Relaxed structures from a DFT study of the aqueous cleavage of the B-O bond of B(OH)2-OSi(OH)3 (a cluster model of borosilicate glass) by H3PO4; 3 further explicit waters

They can include metastable forms and fragments. Learned potentials proposed many of the starting structures.

The reactants' complex (1 B, 14 H, 13 O, 1 P and 1 Si atoms, singlet), relaxed in B3LYP-D4 in a continuum of water:
30
pbc="F F F"
O -1.663 0.759 -1.225
Si -1.758 1.499 0.233
O -1 2.941 0.26
O -3.356 1.711 0.465
O -1.093 0.566 1.385
B -0.756 -0.615 1.982
O -1.143 -1.849 1.559
O 0.048 -0.506 3.101
O 1.908 -1.469 -0.029
P 1.449 -1.161 -1.476
O 0.452 -2.29 -1.901
O 2.746 -1.461 -2.337
O 0.915 0.219 -1.69
O -1.993 -1.935 -1.051
O 2.373 0.38 1.622
O 1.629 2.349 -0.138
H -2.132 -0.977 -1.242
H -0.016 2.899 0.156
H -3.67 2.128 1.281
H -0.508 -2.191 -1.59
H 0.275 -1.366 3.487
H 2.113 -0.682 0.63
H 2.265 2.978 -0.51
H 2.651 -1.305 -3.293
H -2.736 -2.419 -1.443
H -1.585 -1.885 0.681
H 1.671 0.262 2.292
H 2.144 1.206 1.13
H -0.731 0.568 -1.52
H 1.502 1.645 -0.82

The products' complex (1 B, 14 H, 13 O, 1 P and 1 Si atoms, singlet), relaxed in B3LYP-D4 in a continuum of water:
30
pbc="F F F"
O -0.279 -3.841 -1.452
Si 0.03 -2.626 -0.403
O 1.366 -1.841 -0.962
O 0.392 -3.24 1.06
O -1.259 -1.623 -0.367
B -0.12 1.07 -1.92
O -1.301 1.614 -2.279
O 0.544 0.179 -2.722
O -0.234 3.014 1.031
P 0.217 1.535 0.8
O -0.78 0.514 1.236
O 1.589 1.479 1.519
O 0.555 1.363 -0.733
O 2.912 -0.622 0.976
O 0.09 -1.424 3.028
O -2.3 3.493 -0.517
H -1.034 -4.425 -1.282
H 1.216 -1.192 -1.683
H 0.3 -2.629 1.84
H -1.682 2.282 -1.662
H 0.086 -0.023 -3.553
H -1.06 3.272 0.512
H -1.184 -0.831 0.221
H 2.153 0.63 1.321
H 2.419 -1.079 0.251
H 3.784 -0.412 0.607
H -0.612 -1.651 3.655
H -0.265 -0.671 2.502
H -2.37 4.39 -0.883
H -3.175 3.295 -0.142

An intermediate (1 B, 14 H, 13 O, 1 P and 1 Si atoms, singlet), relaxed in B3LYP-D4 in a continuum of water:
30
pbc="F F F"
O -2.416 0.547 0.601
Si -1.852 0.772 -0.915
O -3.151 0.828 -1.907
O -1.042 2.218 -0.939
O -0.799 -0.342 -1.395
B 0.292 -1.062 -0.767
O 1.405 -1.241 -1.734
O -0.209 -2.324 -0.255
O 1.551 2.003 -0.484
P 1.834 0.904 0.613
O 3.283 0.535 0.556
O 1.495 1.489 2.022
O 0.851 -0.271 0.397
O -2.338 -1.972 1.374
O -0.991 1.795 2.594
O 3.68 -1.515 -0.872
H -2.484 -0.4 0.929
H -3.011 0.978 -2.854
H -1.493 3.03 -0.66
H 2.676 -1.504 -1.301
H 0.498 -2.859 0.133
H 0.582 2.186 -0.659
H 1.144 -1.775 -2.499
H 0.5 1.628 2.234
H -1.564 -2.216 0.798
H -3.074 -2.521 1.064
H -1.247 2.73 2.598
H -1.543 1.374 1.89
H 3.643 -0.7 -0.232
H 3.779 -2.317 -0.328

An intermediate (1 B, 14 H, 13 O, 1 P and 1 Si atoms, singlet), relaxed in B3LYP-D4 in a continuum of water:
30
pbc="F F F"
O -0.596 -3.669 -1.254
Si 0.207 -2.431 -0.568
O 1.658 -2.26 -1.27
O 0.24 -2.694 1.025
O -0.612 -0.995 -0.908
B 0.051 0.413 -1.35
O 1.037 0.114 -2.347
O -1.033 1.266 -1.719
O 0.527 3.173 0.921
P 0.34 1.633 1.146
O -1.014 1.251 1.64
O 1.491 1.34 2.171
O 0.761 0.907 -0.171
O -2.633 -0.468 0.457
O 1.625 -1.21 2.837
O -0.606 3.917 -1.283
H -1.242 -4.172 -0.735
H 1.731 -1.427 -1.801
H 0.747 -2.117 1.65
H 0.645 -0.025 -3.222
H -1.495 0.973 -2.518
H 0.098 3.535 0.068
H -1.512 -0.834 -0.376
H 1.551 0.38 2.464
H -2.129 0.197 1.004
H -2.873 -1.187 1.063
H 1.263 -1.38 3.723
H 2.547 -1.516 2.877
H 0.025 4.287 -1.92
H -0.799 3 -1.603
